Relaxed structures: Be3ZnTe4

In Be3ZnTe4, one Be atom in 12 was replaced by Ga or Au. All runs used one cell of 32 atoms, in which the atoms and the lattice relaxed.

Be3ZnTe4 (P-43m), relaxed in r2SCAN+D3(BJ):
{"group": "P-43m", "cell": {"a": 5.739}, "sites": [["Be", "3c", 0, 0.5, 0.5], ["Te", "4e", 0.2598, 0.2598, 0.2598], ["Zn", "1a", 0, 0, 0]]}

Ga substituting for Be in Be3ZnTe4 (P-43m), 1 in 12, spin-polarized, relaxed in r2SCAN:
{"group": "I-42m", "cell": {"a": 11.619, "c": 11.719}, "sites": [["Be", "2b", 0, 0, 0.5], ["Be", "4c", 0, 0.5, 0], ["Be", "16j", 0.0008, 0.2537, 0.2554], ["Ga", "2a", 0, 0, 0], ["Te", "8i", 0.1194, 0.1194, 0.6288], ["Te", "8i", 0.1321, 0.1321, 0.1453], ["Te", "16j", 0.1172, 0.3788, 0.872], ["Zn", "8i", 0.2482, 0.2482, 0.499]]}

Ga substituting for Be in Be3ZnTe4 (P-43m), 1 in 12, spin-polarized, relaxed in PBEsol:
{"group": "I-42m", "cell": {"a": 11.508, "c": 11.618}, "sites": [["Be", "2b", 0, 0, 0.5], ["Be", "4c", 0, 0.5, 0], ["Be", "16j", 0.0002, 0.2538, 0.2556], ["Ga", "2a", 0, 0, 0], ["Te", "8i", 0.1193, 0.1193, 0.6288], ["Te", "8i", 0.132, 0.132, 0.146], ["Te", "16j", 0.1169, 0.3791, 0.8717], ["Zn", "8i", 0.2484, 0.2484, 0.4987]]}

Ga substituting for Be in Be3ZnTe4 (P-43m), 1 in 12, spin-polarized, relaxed in r2SCAN+D3(BJ):
{"group": "I-42m", "cell": {"a": 11.543, "c": 11.647}, "sites": [["Be", "2b", 0, 0, 0.5], ["Be", "4c", 0, 0.5, 0], ["Be", "16j", 0.0006, 0.2537, 0.2555], ["Ga", "2a", 0, 0, 0], ["Te", "8i", 0.1194, 0.1194, 0.6287], ["Te", "8i", 0.1319, 0.1319, 0.1454], ["Te", "16j", 0.1171, 0.3789, 0.8719], ["Zn", "8i", 0.2484, 0.2484, 0.4988]]}

Au substituting for Be in Be3ZnTe4 (P-43m), 1 in 12, relaxed in r2SCAN:
{"group": "I-42m", "cell": {"a": 11.575, "c": 11.688}, "sites": [["Au", "2a", 0, 0, 0], ["Be", "2b", 0, 0, 0.5], ["Be", "4c", 0, 0.5, 0], ["Be", "16j", 0.0016, 0.2526, 0.2545], ["Te", "8i", 0.1195, 0.1195, 0.6291], ["Te", "8i", 0.1289, 0.1289, 0.1431], ["Te", "16j", 0.1173, 0.3782, 0.8721], ["Zn", "8i", 0.2499, 0.2499, 0.0004]]}

Au substituting for Be in Be3ZnTe4 (P-43m), 1 in 12, relaxed in PBEsol:
{"group": "I-42m", "cell": {"a": 11.471, "c": 11.58}, "sites": [["Au", "2a", 0, 0, 0], ["Be", "2b", 0, 0, 0.5], ["Be", "4c", 0, 0.5, 0], ["Be", "16j", 0.0013, 0.2528, 0.2547], ["Te", "8i", 0.1192, 0.1192, 0.6293], ["Te", "8i", 0.1288, 0.1288, 0.1434], ["Te", "16j", 0.1171, 0.3784, 0.8719], ["Zn", "8i", 0.25, 0.25, 0.0004]]}

Au substituting for Be in Be3ZnTe4 (P-43m), 1 in 12, relaxed in r2SCAN+D3(BJ):
{"group": "I-42m", "cell": {"a": 11.5, "c": 11.616}, "sites": [["Au", "2a", 0, 0, 0], ["Be", "2b", 0, 0, 0.5], ["Be", "4c", 0, 0.5, 0], ["Be", "16j", 0.0014, 0.2527, 0.2547], ["Te", "8i", 0.1195, 0.1195, 0.629], ["Te", "8i", 0.129, 0.129, 0.1434], ["Te", "16j", 0.1172, 0.3782, 0.8721], ["Zn", "8i", 0.2498, 0.2498, 0.0003]]}
